Relaxed structures from a DFT study of the Σ73 (1 1 12)[1-10] symmetric tilt grain boundary in bcc Ta

They can include metastable forms and reference structures, such as a clean host or a free molecule. Learned potentials proposed many of the starting structures, and made any amorphous part.

One form of the boundary (Ta96), relaxed in r2SCAN:
96
Lattice="4.6737 0 0 -2.3369 14.1182 0 0 0 26.3615" pbc="T T T"
Ta 2.719 11.398 0.218
Ta 0.296 13.671 0.404
Ta 0.383 1.939 0.668
Ta 3.2 4.255 1.088
Ta 0.946 6.524 1.224
Ta -1.463 8.896 1.451
Ta 0.208 11.249 1.972
Ta -2.192 13.517 2.053
Ta 2.524 1.732 2.219
Ta 1.077 4.16 2.864
Ta 3.441 6.42 2.895
Ta 1.091 8.711 2.973
Ta -0.027 1.634 3.718
Ta -0.023 13.471 3.747
Ta 2.305 11.214 3.757
Ta -1.034 8.746 4.466
Ta 1.276 6.436 4.595
Ta 3.659 4.171 4.651
Ta 2.091 1.785 5.227
Ta 2.151 13.548 5.429
Ta -0.26 11.278 5.539
Ta 1.513 8.95 6.004
Ta -0.907 6.567 6.254
Ta 1.517 4.297 6.417
Ta 4.254 1.987 6.794
Ta -0.332 13.722 7.07
Ta 1.925 11.444 7.277
Ta -0.699 9.133 7.596
Ta 1.563 6.768 7.884
Ta -0.71 4.476 8.122
Ta 1.836 2.162 8.406
Ta 1.896 13.934 8.698
Ta -0.49 11.629 8.957
Ta 1.684 9.312 9.225
Ta -0.702 6.979 9.513
Ta 1.678 4.665 9.785
Ta 4.158 2.346 10.048
Ta 1.865 0.027 10.327
Ta 1.82 11.82 10.61
Ta -0.667 9.501 10.875
Ta 1.624 7.192 11.142
Ta -0.659 4.852 11.432
Ta 1.861 2.537 11.707
Ta 4.255 0.238 11.956
Ta -0.485 12.002 12.247
Ta 1.605 9.689 12.546
Ta -0.805 7.405 12.77
Ta 1.613 5.03 13.053
Ta -0.382 2.72 13.399
Ta 2.041 0.448 13.584
Ta 1.954 12.179 13.849
Ta -0.863 9.864 14.269
Ta 1.391 7.594 14.404
Ta 3.8 5.222 14.632
Ta 4.528 0.601 15.234
Ta 2.128 2.869 15.153
Ta -0.187 12.387 15.4
Ta 1.259 9.958 16.045
Ta -1.104 7.699 16.075
Ta 1.246 5.407 16.154
Ta 2.36 0.647 16.927
Ta 0.032 2.904 16.938
Ta 2.364 12.484 16.898
Ta 3.37 5.372 17.647
Ta 1.061 7.682 17.776
Ta -1.322 9.947 17.831
Ta 0.246 12.333 18.408
Ta 0.186 0.57 18.61
Ta 2.597 2.84 18.72
Ta 0.823 5.168 19.185
Ta 3.243 7.551 19.434
Ta 0.82 9.821 19.598
Ta -1.917 12.131 19.975
Ta 2.669 0.396 20.251
Ta 0.412 2.674 20.458
Ta 3.036 4.985 20.777
Ta 0.774 7.35 21.065
Ta 3.047 9.643 21.302
Ta 0.501 11.956 21.587
Ta 0.441 0.185 21.879
Ta 2.827 2.489 22.138
Ta 0.653 4.806 22.406
Ta 3.039 7.139 22.693
Ta 0.659 9.453 22.966
Ta -1.822 11.772 23.229
Ta 0.472 14.091 23.508
Ta 0.517 2.299 23.791
Ta 3.004 4.617 24.056
Ta 0.712 6.926 24.322
Ta 2.996 9.266 24.613
Ta 0.476 11.581 24.887
Ta -1.918 13.88 25.136
Ta 2.822 2.116 25.428
Ta 0.732 4.429 25.727
Ta 3.142 6.714 25.95
Ta 0.724 9.089 26.234

One form of the boundary (Ta88), relaxed in r2SCAN:
88
Lattice="4.6737 0 0 -2.3369 14.1182 0 0 0 24.1518" pbc="T T T"
Ta -1.72 11.75 0.115
Ta 0.715 14.053 0.385
Ta 0.685 2.233 0.629
Ta 2.936 4.597 0.929
Ta 0.435 6.903 1.222
Ta 2.761 9.193 1.443
Ta 0.516 11.567 1.736
Ta -1.567 13.874 2.066
Ta 3.154 2.033 2.259
Ta 0.716 4.42 2.538
Ta 2.68 6.728 2.922
Ta 0.275 8.999 3.076
Ta 2.706 11.384 3.329
Ta 0.908 13.707 3.795
Ta 0.972 1.863 3.901
Ta 3.243 4.218 4.108
Ta 0.157 6.599 4.679
Ta 2.452 8.867 4.736
Ta 0.144 11.177 4.87
Ta 3.478 1.781 5.585
Ta 1.137 4.061 5.618
Ta -1.205 13.641 5.572
Ta -0.064 8.847 6.438
Ta 2.259 11.136 6.36
Ta 2.249 6.586 6.468
Ta 3.698 4.156 7.113
Ta 1.318 1.827 7.281
Ta 1.371 13.673 7.357
Ta -0.309 11.322 7.882
Ta 2.108 8.951 8.111
Ta -0.298 6.679 8.238
Ta 1.575 4.366 8.666
Ta 3.812 1.977 8.932
Ta -0.799 13.823 9.104
Ta 1.856 11.516 9.463
Ta -0.382 9.134 9.748
Ta 1.921 6.851 9.954
Ta -0.63 4.544 10.267
Ta 1.619 2.176 10.563
Ta 1.614 13.999 10.795
Ta -0.589 11.695 11.077
Ta 1.832 9.332 11.377
Ta -0.457 7.032 11.629
Ta 1.805 4.731 11.892
Ta 4.057 2.368 12.191
Ta 1.622 0.065 12.461
Ta 1.652 11.885 12.705
Ta -0.599 9.521 13.005
Ta 1.901 7.215 13.298
Ta -0.424 4.925 13.519
Ta 1.821 2.551 13.812
Ta 3.904 0.244 14.142
Ta -0.817 12.085 14.335
Ta 1.621 9.698 14.614
Ta -0.343 7.391 14.998
Ta 2.062 5.119 15.152
Ta -0.369 2.734 15.405
Ta 1.429 0.411 15.871
Ta 1.365 12.256 15.977
Ta -0.906 9.9 16.184
Ta -0.115 5.251 16.812
Ta 2.18 7.519 16.755
Ta 2.193 2.942 16.946
Ta 3.541 0.477 17.648
Ta 1.2 10.058 17.694
Ta -1.141 12.337 17.66
Ta 0.077 2.983 18.435
Ta 2.401 5.271 18.514
Ta 0.087 7.532 18.543
Ta -1.362 9.962 19.189
Ta 0.966 0.445 19.433
Ta 1.019 12.291 19.357
Ta 2.646 2.796 19.958
Ta 0.229 5.167 20.187
Ta 2.634 7.439 20.314
Ta 0.762 9.752 20.742
Ta -1.475 12.142 21.008
Ta 3.136 0.296 21.179
Ta 0.481 2.603 21.538
Ta 2.719 4.985 21.824
Ta 0.416 7.267 22.029
Ta 2.967 9.574 22.343
Ta 0.718 11.942 22.639
Ta 0.723 0.119 22.871
Ta 2.926 2.424 23.153
Ta 0.505 4.786 23.453
Ta 2.793 7.086 23.705
Ta 0.532 9.388 23.968

One form of the boundary (Ta88), relaxed in r2SCAN:
88
Lattice="4.6737 0 0 -2.3369 14.1182 0 0 0 24.1765" pbc="T T T"
Ta 2.018 13.073 0.107
Ta 1.993 1.198 0.298
Ta -0.422 3.491 0.538
Ta 1.824 5.859 0.882
Ta -0.528 8.219 1.197
Ta 1.893 10.585 1.548
Ta -0.346 12.879 1.803
Ta 4.367 1.001 1.993
Ta 2.009 3.298 2.17
Ta -0.446 5.67 2.476
Ta 1.711 8.034 2.805
Ta -0.575 10.394 3.164
Ta 2.026 12.693 3.527
Ta 2.107 0.807 3.697
Ta -0.217 3.102 3.796
Ta 1.981 5.499 4.045
Ta -0.791 7.834 4.455
Ta 1.553 10.191 4.761
Ta -0.185 12.512 5.305
Ta 4.553 0.668 5.399
Ta 2.233 2.954 5.424
Ta -0.182 5.294 5.582
Ta 1.295 7.713 6.196
Ta -1.064 9.966 6.312
Ta 2.352 0.628 7.093
Ta 0.014 2.908 7.093
Ta 2.358 5.185 7.07
Ta 2.363 12.46 7.107
Ta 1.005 10.005 7.842
Ta 3.314 7.724 8.011
Ta 0.227 5.341 8.568
Ta 0.148 0.691 8.79
Ta 2.465 2.978 8.751
Ta 0.221 12.545 8.905
Ta -1.607 10.239 9.405
Ta 0.747 7.879 9.731
Ta 2.717 5.536 10.113
Ta 0.243 3.144 10.376
Ta 2.587 0.846 10.493
Ta -2.012 12.734 10.671
Ta 0.541 10.435 11.005
Ta 2.935 8.074 11.365
Ta 0.462 5.71 11.688
Ta 2.685 3.341 12.004
Ta 0.319 1.046 12.195
Ta 0.344 12.92 12.386
Ta 2.759 10.627 12.626
Ta 0.513 8.259 12.97
Ta 2.865 5.899 13.285
Ta 0.444 3.533 13.636
Ta 2.682 1.239 13.891
Ta -2.03 13.117 14.081
Ta 0.328 10.82 14.259
Ta 2.783 8.448 14.565
Ta 0.626 6.084 14.893
Ta 2.912 3.725 15.252
Ta 0.311 1.426 15.615
Ta 0.23 13.312 15.785
Ta 2.554 11.016 15.884
Ta 0.356 8.619 16.133
Ta 3.128 6.285 16.543
Ta 0.784 3.927 16.849
Ta 2.521 1.606 17.393
Ta 0.104 11.164 17.512
Ta -2.217 13.45 17.487
Ta 2.519 8.825 17.67
Ta 1.042 6.405 18.284
Ta 3.401 4.152 18.4
Ta -0.026 1.658 19.195
Ta -0.021 8.934 19.158
Ta 2.323 11.21 19.181
Ta -0.016 13.49 19.182
Ta 1.331 4.113 19.93
Ta -0.977 6.394 20.1
Ta 2.109 8.777 20.656
Ta -0.128 11.14 20.839
Ta 2.189 13.427 20.878
Ta 2.116 1.573 20.993
Ta 3.944 3.879 21.493
Ta 1.59 6.24 21.82
Ta -0.38 8.582 22.201
Ta 2.094 10.974 22.464
Ta -0.25 13.272 22.581
Ta 4.349 1.384 22.76
Ta 1.796 3.683 23.094
Ta -0.598 6.044 23.454
Ta 1.875 8.408 23.776
Ta -0.349 10.778 24.092

One form of the boundary (Ta88), relaxed in r2SCAN:
88
Lattice="4.6737 0 0 -2.3369 14.1182 0 0 0 24.1176" pbc="T T T"
Ta 3.372 2.063 0.043
Ta 0.993 4.352 0.183
Ta 3.245 6.767 0.502
Ta 0.652 9.214 1.053
Ta -1.33 11.515 1.527
Ta 1.081 1.911 1.731
Ta 1.062 13.761 1.676
Ta 3.402 4.19 1.781
Ta 0.99 6.586 2.018
Ta 2.65 8.985 2.691
Ta 1.1 11.41 3.329
Ta 3.474 1.827 3.408
Ta 1.133 4.092 3.415
Ta -1.208 13.662 3.388
Ta 3.446 6.416 3.516
Ta 0 8.889 4.245
Ta 1.228 6.416 4.973
Ta 1.199 1.827 5.081
Ta 3.54 4.092 5.074
Ta 1.208 13.662 5.102
Ta -1.1 11.41 5.161
Ta 2.024 8.985 5.798
Ta -0.99 6.586 6.471
Ta 1.272 4.19 6.709
Ta 3.593 1.911 6.759
Ta -1.062 13.761 6.813
Ta 1.33 11.515 6.963
Ta -0.652 9.214 7.436
Ta 1.429 6.767 7.987
Ta 3.68 4.352 8.307
Ta 1.302 2.063 8.446
Ta 1.319 13.921 8.538
Ta -0.984 11.691 8.704
Ta 1.513 9.388 9.037
Ta -0.872 6.958 9.51
Ta 1.415 4.543 9.905
Ta 3.675 2.247 10.142
Ta 1.337 0 10.274
Ta 1.338 11.871 10.406
Ta -0.922 9.575 10.643
Ta 1.465 7.16 11.038
Ta 3.85 4.731 11.511
Ta 1.353 2.427 11.844
Ta 3.656 0.197 12.01
Ta -1.035 12.055 12.102
Ta 1.343 9.766 12.241
Ta -0.908 7.352 12.561
Ta 1.685 4.904 13.112
Ta 3.667 2.603 13.586
Ta 1.275 0.358 13.735
Ta -1.065 9.928 13.839
Ta 1.256 12.207 13.789
Ta 1.347 7.532 14.077
Ta -0.313 5.133 14.75
Ta 3.544 0.456 15.447
Ta 1.237 2.708 15.388
Ta 1.203 10.026 15.474
Ta -1.138 12.292 15.467
Ta -1.109 7.702 15.575
Ta 2.337 5.229 16.303
Ta 1.109 7.702 17.032
Ta -1.203 10.026 17.133
Ta 1.138 12.292 17.14
Ta 1.129 0.456 17.16
Ta 3.437 2.708 17.219
Ta 0.313 5.133 17.857
Ta 3.327 7.532 18.53
Ta 1.065 9.928 18.767
Ta -1.256 12.207 18.818
Ta 3.399 0.358 18.872
Ta 1.007 2.603 19.021
Ta 2.989 4.904 19.495
Ta 0.908 7.352 20.046
Ta -1.343 9.766 20.365
Ta 1.035 12.055 20.505
Ta 1.018 0.197 20.597
Ta 3.321 2.427 20.763
Ta 0.824 4.731 21.096
Ta 3.209 7.16 21.568
Ta 0.922 9.575 21.963
Ta -1.338 11.871 22.201
Ta 3.337 0 22.333
Ta 0.999 2.247 22.465
Ta 3.259 4.543 22.702
Ta 0.872 6.958 23.097
Ta -1.513 9.388 23.57
Ta 0.984 11.691 23.903
Ta -1.319 13.921 24.069

The cleaved cell (Ta96, net moment 1.1 μB), relaxed in r2SCAN:
96
Lattice="4.6737 0 0 -2.3369 14.1182 0 0 0 39.3615" pbc="T T F"
Ta 4.111 1.475 6.863
Ta -0.561 13.461 7.148
Ta 1.769 11.077 7.394
Ta -0.575 8.738 7.67
Ta 1.765 6.391 7.93
Ta -0.568 4.053 8.1
Ta 1.779 1.831 8.284
Ta 1.777 13.573 8.584
Ta -0.567 11.247 8.81
Ta 1.762 8.913 9.084
Ta -0.573 6.582 9.359
Ta 1.771 4.293 9.659
Ta 4.119 1.954 9.893
Ta -0.557 13.758 10.208
Ta 1.771 11.436 10.451
Ta -0.58 9.113 10.713
Ta 1.758 6.795 10.996
Ta -0.568 4.485 11.285
Ta 1.794 2.164 11.584
Ta 1.793 13.965 11.883
Ta -0.558 11.641 12.152
Ta 1.736 9.324 12.413
Ta -0.603 7.01 12.687
Ta 1.762 4.687 12.976
Ta 4.159 2.375 13.215
Ta 1.828 0.054 13.497
Ta 1.794 11.834 13.778
Ta -0.639 9.529 14.042
Ta 1.679 7.225 14.305
Ta -0.608 4.878 14.604
Ta 1.881 2.571 14.886
Ta 4.25 0.272 15.127
Ta -0.488 12.027 15.421
Ta 1.623 9.721 15.715
Ta -0.773 7.44 15.939
Ta 1.647 5.064 16.217
Ta -0.353 2.759 16.585
Ta 2.06 0.482 16.761
Ta 1.966 12.21 17.025
Ta -0.85 9.902 17.445
Ta 1.406 7.63 17.583
Ta -0.854 5.26 17.803
Ta 2.162 2.908 18.332
Ta 4.552 0.632 18.406
Ta -0.165 12.422 18.572
Ta -1.09 7.729 19.247
Ta 1.266 9.991 19.225
Ta 1.257 5.442 19.318
Ta 2.392 0.675 20.106
Ta 0.064 2.934 20.116
Ta 2.396 12.512 20.066
Ta 3.373 5.39 20.807
Ta 1.069 7.704 20.951
Ta -1.313 9.977 21.009
Ta 0.284 12.35 21.571
Ta 0.216 0.592 21.777
Ta 2.63 2.864 21.9
Ta 0.821 5.178 22.345
Ta 3.25 7.568 22.601
Ta 0.835 9.843 22.765
Ta -1.875 12.149 23.149
Ta 2.712 0.411 23.424
Ta 0.441 2.688 23.64
Ta 3.029 4.994 23.944
Ta 0.762 7.361 24.236
Ta 3.059 9.657 24.471
Ta 0.553 11.964 24.758
Ta 0.499 0.196 25.057
Ta 2.859 2.499 25.317
Ta 0.63 4.803 25.583
Ta 3.004 7.145 25.865
Ta 0.659 9.465 26.145
Ta -1.745 11.775 26.385
Ta 0.561 14.099 26.674
Ta 0.564 2.296 26.947
Ta 2.948 4.612 27.209
Ta 0.628 6.937 27.478
Ta 2.964 9.254 27.776
Ta 0.601 11.575 28.075
Ta -1.749 13.885 28.365
Ta 2.924 2.085 28.647
Ta 0.602 4.408 28.91
Ta 2.949 6.73 29.153
Ta 0.614 9.045 29.468
Ta -1.734 11.383 29.701
Ta 0.595 13.672 30.001
Ta 0.592 1.886 30.278
Ta 2.939 4.219 30.551
Ta 0.608 6.545 30.777
Ta 2.947 8.922 31.077
Ta 0.599 11.144 31.261
Ta -1.741 13.482 31.43
Ta 2.928 1.709 31.691
Ta 0.601 4.049 31.967
Ta 2.945 6.434 32.213
Ta 0.606 8.566 32.498

The cleaved cell (Ta96, net moment 2.3 μB), relaxed in r2SCAN:
96
Lattice="4.6737 0 0 -2.3369 14.1182 0 0 0 39.3615" pbc="T T F"
Ta 1.74 10.997 6.754
Ta -0.606 8.864 7.042
Ta 1.737 6.479 7.286
Ta -0.589 4.149 7.559
Ta 1.76 1.795 7.819
Ta 1.752 13.568 7.987
Ta -0.596 11.352 8.179
Ta 1.733 8.974 8.477
Ta -0.599 6.65 8.705
Ta 1.75 4.319 8.978
Ta 4.1 1.987 9.239
Ta -0.58 13.812 9.549
Ta 1.741 11.476 9.796
Ta -0.609 9.16 10.097
Ta 1.731 6.835 10.345
Ta -0.588 4.513 10.612
Ta 1.772 2.2 10.876
Ta 1.77 14.008 11.168
Ta -0.585 11.678 11.491
Ta 1.704 9.364 11.775
Ta -0.636 7.042 12.038
Ta 1.735 4.716 12.316
Ta 4.145 2.409 12.581
Ta 1.815 0.096 12.849
Ta 1.775 11.88 13.112
Ta -0.677 9.561 13.399
Ta 1.641 7.251 13.654
Ta -0.642 4.909 13.942
Ta 1.864 2.603 14.223
Ta 4.246 0.305 14.465
Ta -0.49 12.061 14.757
Ta 1.579 9.752 15.071
Ta -0.819 7.469 15.29
Ta 1.607 5.092 15.558
Ta -0.36 2.779 15.924
Ta 2.055 0.514 16.095
Ta 1.976 12.246 16.355
Ta -0.903 9.926 16.813
Ta 1.354 7.655 16.934
Ta 3.764 5.285 17.135
Ta 2.167 2.92 17.696
Ta 4.558 0.653 17.762
Ta -0.145 12.459 17.89
Ta 1.2 5.456 18.643
Ta -1.141 7.732 18.603
Ta 1.203 9.997 18.592
Ta 2.41 12.502 19.379
Ta 2.395 0.675 19.454
Ta 0.076 2.936 19.485
Ta 3.314 5.362 20.137
Ta 1.021 7.693 20.304
Ta -1.369 9.968 20.373
Ta 0.301 12.317 20.899
Ta 0.222 0.571 21.128
Ta 2.63 2.847 21.267
Ta 0.769 5.156 21.689
Ta 3.203 7.54 21.949
Ta 0.79 9.817 22.124
Ta -1.874 12.123 22.485
Ta 2.711 0.384 22.758
Ta 0.428 2.673 22.984
Ta 2.99 4.977 23.3
Ta 0.72 7.334 23.587
Ta 3.024 9.631 23.821
Ta 0.542 11.938 24.088
Ta 0.492 0.17 24.387
Ta 2.837 2.477 24.663
Ta 0.6 4.786 24.929
Ta 2.972 7.124 25.221
Ta 0.632 9.443 25.491
Ta -1.764 11.74 25.723
Ta 0.545 14.057 26.027
Ta 0.544 2.271 26.315
Ta 2.918 4.594 26.558
Ta 0.603 6.918 26.839
Ta 2.941 9.218 27.129
Ta 0.579 11.543 27.395
Ta -1.773 13.859 27.648
Ta 2.898 2.057 27.932
Ta 0.577 4.39 28.252
Ta 2.926 6.711 28.508
Ta 0.593 9.035 28.837
Ta -1.758 11.335 29.007
Ta 0.569 13.627 29.326
Ta 0.567 1.852 29.6
Ta 2.913 4.2 29.891
Ta 0.585 6.497 30.128
Ta 2.926 8.905 30.445
Ta 0.57 11.133 30.737
Ta -1.768 13.384 30.917
Ta 2.906 1.692 31.18
Ta 0.576 3.935 31.424
Ta 2.921 6.377 31.573
Ta 0.586 8.491 31.861
Ta 0.57 13.448 32.406
Ta 0.571 1.293 32.608
